Relaxed surfaces of MoAl2 (Cmcm)

Miller indices refer to the conventional cell with roughly a = 3.7 Å, b = 13.4 Å, c = 3.7 Å. A slab's termination, or an adsorbate's site, needn't be the most stable one. Unless it was free, the lattice is the bulk crystal's, which may come from another functional.

A (010) slab (8 Al and 4 Mo atoms), relaxed in r2SCAN:
12
Lattice="3.6777 0 0 0 3.6865 0 0 0 25.996" pbc="T T F"
Al 0.919 0 7.355
Mo 2.758 1.843 7.68
Al 2.758 0 9.648
Al 0.919 1.843 9.671
Mo 0.919 0 11.728
Al 2.758 1.843 12.056
Al 0.919 1.843 13.94
Mo 2.758 0 14.268
Al 0.919 0 16.348
Al 2.758 1.843 16.325
Mo 0.919 1.843 18.316
Al 2.758 0 18.641

A (010) slab with Al4 beyond the crystal's formula (20 Al and 8 Mo atoms), relaxed in r2SCAN:
28
Lattice="5.2073 0 0 0.0124 5.2072 0 0 0 27.9356" pbc="T T F"
Al 2.26 0.344 7.392
Al 4.874 0.966 7.365
Al 1.645 2.939 7.365
Al 4.259 3.561 7.392
Mo 3.259 1.953 9.267
Mo 0.662 4.556 9.267
Al 0.656 1.953 9.817
Al 3.265 4.556 9.817
Al 1.952 0.654 11.648
Al 4.566 3.252 11.648
Mo 4.556 0.648 11.928
Mo 1.962 3.257 11.928
Al 0.656 1.953 13.961
Al 3.259 1.953 13.975
Al 0.662 4.556 13.974
Al 3.265 4.556 13.961
Mo 1.956 0.653 16.007
Mo 4.562 3.252 16.007
Al 4.56 0.648 16.288
Al 1.959 3.257 16.288
Al 3.259 1.953 18.119
Al 0.662 4.556 18.119
Mo 0.656 1.953 18.668
Mo 3.265 4.556 18.668
Al 4.252 0.957 20.543
Al 2.266 2.948 20.543
Al 1.638 0.335 20.57
Al 4.88 3.57 20.57

A (010) slab with Al4 beyond the crystal's formula (8 Al and 2 Mo atoms), relaxed in r2SCAN:
10
Lattice="3.6777 0 0 0 3.6865 0 0 0 23.7904" pbc="T T F"
Al 0.919 0 7.565
Al 2.758 1.843 7.558
Al 0.919 1.843 9.661
Mo 2.758 0 9.838
Al 0.919 0 11.895
Al 2.758 1.843 11.895
Mo 0.919 1.843 13.952
Al 2.758 0 14.13
Al 0.919 0 16.232
Al 2.758 1.843 16.226
